Relaxed structures from a DFT study of cyclo[C(CH2CH3)(O)CHCHCHCH] adsorbed on Ru(0001)

They can include metastable forms and reference structures, such as a clean host or a free molecule. Learned potentials proposed many of the starting structures, and made any amorphous part.

A slab (C7H9ORu64), relaxed in rev-vdW-DF2 with the first 32 atoms held:
81
Lattice="10.8425 0 0 -5.4212 9.3898 0 0 0 25" pbc="T T F"
Ru 0 1.565 6
Ru 2.711 1.565 6
Ru 5.421 1.565 6
Ru 8.132 1.565 6
Ru -1.355 3.912 6
Ru 1.355 3.912 6
Ru 4.066 3.912 6
Ru 6.777 3.912 6
Ru -2.711 6.26 6
Ru 0 6.26 6
Ru 2.711 6.26 6
Ru 5.421 6.26 6
Ru -4.066 8.607 6
Ru -1.355 8.607 6
Ru 1.355 8.607 6
Ru 4.066 8.607 6
Ru 1.355 0.783 8.138
Ru 4.066 0.783 8.138
Ru 6.777 0.783 8.138
Ru 9.487 0.783 8.138
Ru 0 3.13 8.138
Ru 2.711 3.13 8.138
Ru 5.421 3.13 8.138
Ru 8.132 3.13 8.138
Ru -1.355 5.477 8.138
Ru 1.355 5.477 8.138
Ru 4.066 5.477 8.138
Ru 6.777 5.477 8.138
Ru -2.711 7.825 8.138
Ru 0 7.825 8.138
Ru 2.711 7.825 8.138
Ru 5.421 7.825 8.138
Ru -4.065 8.594 10.238
Ru 4.079 8.595 10.238
Ru 0.005 1.566 10.282
Ru 2.712 1.562 10.275
Ru 5.428 1.56 10.28
Ru 8.144 1.562 10.277
Ru -1.348 3.911 10.259
Ru 1.361 3.912 10.26
Ru 4.074 3.914 10.28
Ru 6.783 3.913 10.281
Ru -2.699 6.258 10.27
Ru 0.007 6.259 10.259
Ru 2.712 6.258 10.269
Ru 5.427 6.258 10.275
Ru -1.353 8.612 10.261
Ru 1.366 8.611 10.26
Ru 4.098 0.774 12.33
Ru 6.753 0.773 12.329
Ru 5.426 3.132 12.333
Ru 0.004 3.162 12.344
Ru 2.743 3.158 12.325
Ru 8.107 3.155 12.327
Ru -1.373 5.509 12.318
Ru 1.378 5.51 12.318
Ru 4.069 5.477 12.326
Ru 6.782 5.479 12.326
Ru -2.68 7.822 12.311
Ru 0.002 7.839 12.328
Ru 2.686 7.821 12.313
Ru 5.424 7.849 12.336
Ru 1.377 0.796 12.425
Ru 9.475 0.791 12.431
O 0.001 3.221 14.299
C -4.655 9.115 14.405
C 4.707 9.103 14.407
C 1.212 1.09 14.55
C 9.662 1.073 14.555
H 4.136 8.239 14.759
H -4.069 8.258 14.75
C 0.011 1.964 14.949
H 2.174 1.304 15.026
H 8.7 1.27 15.041
C 0.014 2.271 16.463
H -0.879 2.887 16.662
H 0.89 2.914 16.652
H 0.937 0.44 17.228
H 10.002 0.409 17.233
C 0.038 1.054 17.385
H 0.035 1.372 18.437

A slab (C7H9ORu64), relaxed in rev-vdW-DF2 with the first 32 atoms held:
81
Lattice="10.8425 0 0 -5.4212 9.3898 0 0 0 25" pbc="T T F"
Ru 0 1.565 6
Ru 2.711 1.565 6
Ru 5.421 1.565 6
Ru 8.132 1.565 6
Ru -1.355 3.912 6
Ru 1.355 3.912 6
Ru 4.066 3.912 6
Ru 6.777 3.912 6
Ru -2.711 6.26 6
Ru 0 6.26 6
Ru 2.711 6.26 6
Ru 5.421 6.26 6
Ru -4.066 8.607 6
Ru -1.355 8.607 6
Ru 1.355 8.607 6
Ru 4.066 8.607 6
Ru 1.355 0.783 8.138
Ru 4.066 0.783 8.138
Ru 6.777 0.783 8.138
Ru 9.487 0.783 8.138
Ru 0 3.13 8.138
Ru 2.711 3.13 8.138
Ru 5.421 3.13 8.138
Ru 8.132 3.13 8.138
Ru -1.355 5.477 8.138
Ru 1.355 5.477 8.138
Ru 4.066 5.477 8.138
Ru 6.777 5.477 8.138
Ru -2.711 7.825 8.138
Ru 0 7.825 8.138
Ru 2.711 7.825 8.138
Ru 5.421 7.825 8.138
Ru 4.07 3.911 10.245
Ru -0.003 1.564 10.262
Ru 2.719 1.562 10.264
Ru 5.416 1.55 10.258
Ru 8.138 1.554 10.272
Ru -1.352 3.906 10.276
Ru 1.357 3.906 10.272
Ru 6.782 3.909 10.258
Ru -2.706 6.256 10.289
Ru 0.011 6.252 10.273
Ru 2.719 6.252 10.267
Ru 5.426 6.253 10.273
Ru -4.071 8.608 10.267
Ru -1.35 8.605 10.256
Ru 1.353 8.605 10.268
Ru 4.073 8.604 10.265
Ru 1.352 0.761 12.343
Ru 6.794 0.762 12.32
Ru 9.506 0.778 12.329
Ru -0.031 3.136 12.327
Ru 5.428 3.122 12.345
Ru 8.148 3.119 12.323
Ru -1.349 5.455 12.33
Ru 1.336 5.501 12.324
Ru 4.067 5.506 12.337
Ru 6.787 5.48 12.325
Ru -2.712 7.801 12.325
Ru 0.032 7.791 12.326
Ru 2.709 7.823 12.33
Ru 5.392 7.798 12.329
Ru 2.686 3.162 12.403
Ru 4.08 0.739 12.467
O 2.613 0.352 13.953
C 5.046 2.882 14.444
C 3.8 3.651 14.439
C 4.655 1.46 14.486
C 2.66 2.779 14.539
H 3.77 4.711 14.725
C 3.17 1.374 14.867
H 5.33 0.749 14.977
H 1.731 3.129 14.993
H 5.921 3.253 14.988
H -4.464 9.372 15.904
C 2.886 0.915 16.295
H 0.831 1.658 16.483
H -1.994 9.357 16.452
C 1.398 0.721 16.589
H 3.33 1.657 16.981
H 1.254 0.36 17.617

A slab (C7H9ORu64), relaxed in rev-vdW-DF2 with the first 32 atoms held:
81
Lattice="10.8425 0 0 -5.4212 9.3898 0 0 0 25" pbc="T T F"
Ru 0 1.565 6
Ru 2.711 1.565 6
Ru 5.421 1.565 6
Ru 8.132 1.565 6
Ru -1.355 3.912 6
Ru 1.355 3.912 6
Ru 4.066 3.912 6
Ru 6.777 3.912 6
Ru -2.711 6.26 6
Ru 0 6.26 6
Ru 2.711 6.26 6
Ru 5.421 6.26 6
Ru -4.066 8.607 6
Ru -1.355 8.607 6
Ru 1.355 8.607 6
Ru 4.066 8.607 6
Ru 1.355 0.783 8.138
Ru 4.066 0.783 8.138
Ru 6.777 0.783 8.138
Ru 9.487 0.783 8.138
Ru 0 3.13 8.138
Ru 2.711 3.13 8.138
Ru 5.421 3.13 8.138
Ru 8.132 3.13 8.138
Ru -1.355 5.477 8.138
Ru 1.355 5.477 8.138
Ru 4.066 5.477 8.138
Ru 6.777 5.477 8.138
Ru -2.711 7.825 8.138
Ru 0 7.825 8.138
Ru 2.711 7.825 8.138
Ru 5.421 7.825 8.138
Ru 0.011 1.559 10.273
Ru 2.712 1.561 10.273
Ru 5.423 1.564 10.279
Ru 8.144 1.563 10.28
Ru -1.347 3.914 10.271
Ru 1.362 3.909 10.265
Ru 4.072 3.913 10.272
Ru 6.783 3.901 10.257
Ru -2.708 6.26 10.263
Ru -0.001 6.255 10.27
Ru 2.724 6.256 10.271
Ru 5.433 6.26 10.264
Ru -4.06 8.614 10.259
Ru -1.345 8.604 10.256
Ru 1.362 8.597 10.273
Ru 4.067 8.603 10.257
Ru 1.361 0.801 12.348
Ru 4.103 0.795 12.32
Ru 6.78 0.774 12.328
Ru 9.458 0.795 12.319
Ru 0.004 3.137 12.329
Ru 2.71 3.139 12.329
Ru 5.415 3.103 12.32
Ru 8.145 3.105 12.321
Ru -1.326 5.471 12.325
Ru 1.355 5.471 12.333
Ru 4.046 5.47 12.326
Ru 6.78 5.457 12.323
Ru 0.032 7.825 12.324
Ru 2.684 7.824 12.325
Ru -2.692 7.85 12.435
Ru 5.409 7.85 12.433
O 6.769 5.36 14.279
C -4.802 8.861 14.408
C -3.314 8.855 14.408
C -2.866 7.493 14.555
C 5.581 7.504 14.556
H 0.048 0.332 14.767
H 2.685 0.321 14.77
C 6.775 6.613 14.94
H -1.904 7.276 15.029
H 4.617 7.295 15.032
C 6.774 6.292 16.452
H -3.188 5.654 16.638
H 5.886 5.667 16.641
H -3.162 8.123 17.236
H 5.902 8.139 17.237
C -4.057 7.5 17.385
H -4.059 7.171 18.433

A slab (C7H9ORu64), relaxed in rev-vdW-DF2 with the first 32 atoms held:
81
Lattice="10.8425 0 0 -5.4212 9.3898 0 0 0 25" pbc="T T F"
Ru 0 1.565 6
Ru 2.711 1.565 6
Ru 5.421 1.565 6
Ru 8.132 1.565 6
Ru -1.355 3.912 6
Ru 1.355 3.912 6
Ru 4.066 3.912 6
Ru 6.777 3.912 6
Ru -2.711 6.26 6
Ru 0 6.26 6
Ru 2.711 6.26 6
Ru 5.421 6.26 6
Ru -4.066 8.607 6
Ru -1.355 8.607 6
Ru 1.355 8.607 6
Ru 4.066 8.607 6
Ru 1.355 0.783 8.138
Ru 4.066 0.783 8.138
Ru 6.777 0.783 8.138
Ru 9.487 0.783 8.138
Ru 0 3.13 8.138
Ru 2.711 3.13 8.138
Ru 5.421 3.13 8.138
Ru 8.132 3.13 8.138
Ru -1.355 5.477 8.138
Ru 1.355 5.477 8.138
Ru 4.066 5.477 8.138
Ru 6.777 5.477 8.138
Ru -2.711 7.825 8.138
Ru 0 7.825 8.138
Ru 2.711 7.825 8.138
Ru 5.421 7.825 8.138
Ru 8.142 1.563 10.245
Ru 0.011 1.558 10.27
Ru 2.72 1.56 10.277
Ru 5.427 1.56 10.257
Ru -1.349 3.905 10.267
Ru 1.361 3.905 10.272
Ru 4.074 3.91 10.29
Ru 6.786 3.906 10.273
Ru -2.706 6.258 10.265
Ru 0.016 6.256 10.27
Ru 2.714 6.256 10.256
Ru 5.438 6.261 10.267
Ru -4.049 8.608 10.264
Ru -1.348 8.595 10.273
Ru 1.372 8.591 10.256
Ru 4.07 8.605 10.265
Ru 1.392 0.791 12.327
Ru 4.056 0.77 12.323
Ru 6.775 0.778 12.343
Ru 2.714 3.11 12.332
Ru 5.421 3.131 12.322
Ru 0.027 3.154 12.323
Ru 8.138 3.158 12.336
Ru 1.329 5.44 12.33
Ru -1.351 5.477 12.33
Ru 4.071 5.457 12.322
Ru 6.803 5.451 12.327
Ru -2.726 7.82 12.327
Ru -0.01 7.804 12.322
Ru 5.433 7.806 12.345
Ru 9.523 0.818 12.404
Ru 2.703 7.778 12.467
O 4.167 7.401 13.954
C 7.16 0.548 14.44
C 8.412 1.31 14.436
C 9.544 0.43 14.54
C 2.119 8.512 14.477
H 8.446 2.37 14.723
C 3.605 8.419 14.866
H -0.368 0.765 15.005
H 6.289 0.924 14.986
H 1.429 7.81 14.959
H 3.857 5.836 15.993
C 3.916 7.99 16.297
H 5.012 8.044 16.422
H 2.322 6.515 16.577
C 3.416 6.592 16.657
H 3.481 8.748 16.973
H 3.691 6.341 17.692

A slab (C7H9ORu64), relaxed in rev-vdW-DF2 with the first 32 atoms held:
81
Lattice="10.8425 0 0 -5.4212 9.3898 0 0 0 25" pbc="T T F"
Ru 0 1.565 6
Ru 2.711 1.565 6
Ru 5.421 1.565 6
Ru 8.132 1.565 6
Ru -1.355 3.912 6
Ru 1.355 3.912 6
Ru 4.066 3.912 6
Ru 6.777 3.912 6
Ru -2.711 6.26 6
Ru 0 6.26 6
Ru 2.711 6.26 6
Ru 5.421 6.26 6
Ru -4.066 8.607 6
Ru -1.355 8.607 6
Ru 1.355 8.607 6
Ru 4.066 8.607 6
Ru 1.355 0.783 8.138
Ru 4.066 0.783 8.138
Ru 6.777 0.783 8.138
Ru 9.487 0.783 8.138
Ru 0 3.13 8.138
Ru 2.711 3.13 8.138
Ru 5.421 3.13 8.138
Ru 8.132 3.13 8.138
Ru -1.355 5.477 8.138
Ru 1.355 5.477 8.138
Ru 4.066 5.477 8.138
Ru 6.777 5.477 8.138
Ru -2.711 7.825 8.138
Ru 0 7.825 8.138
Ru 2.711 7.825 8.138
Ru 5.421 7.825 8.138
Ru -0.008 1.573 10.245
Ru -1.35 8.604 10.226
Ru 2.729 1.556 10.272
Ru 5.418 1.565 10.273
Ru 8.141 1.559 10.274
Ru -1.351 3.91 10.279
Ru 1.36 3.912 10.262
Ru 4.071 3.912 10.263
Ru 6.787 3.916 10.284
Ru -2.711 6.252 10.264
Ru 0.008 6.263 10.281
Ru 2.72 6.256 10.26
Ru 5.427 6.261 10.279
Ru -4.06 8.604 10.284
Ru 1.348 8.603 10.277
Ru 4.077 8.611 10.263
Ru 6.823 0.789 12.328
Ru 9.462 0.774 12.324
Ru -0.031 3.144 12.334
Ru 2.72 3.148 12.349
Ru 5.46 3.134 12.322
Ru 8.133 3.128 12.334
Ru -1.34 5.448 12.323
Ru 1.359 5.505 12.324
Ru 4.072 5.5 12.329
Ru 6.796 5.508 12.329
Ru -2.718 7.832 12.344
Ru 0.012 7.822 12.336
Ru 2.725 7.821 12.329
Ru 5.395 7.806 12.334
Ru 1.329 0.772 12.387
Ru 4.112 0.824 12.466
O -1.717 8.75 13.932
C 1.463 2.056 14.433
C 2.755 2.737 14.448
C 1.634 0.629 14.529
C 3.786 1.677 14.483
H 0.529 2.567 14.706
C 3.102 0.354 14.861
H 0.865 0.005 14.993
H 4.738 1.897 14.982
H 2.875 3.679 14.992
C -2.077 9.232 16.275
H -2.583 8.254 16.365
H -0.995 9.044 16.379
H 1.778 0.972 17.3
H 3.363 1.777 17.289
C 2.862 0.8 17.364
H 3.078 0.39 18.36
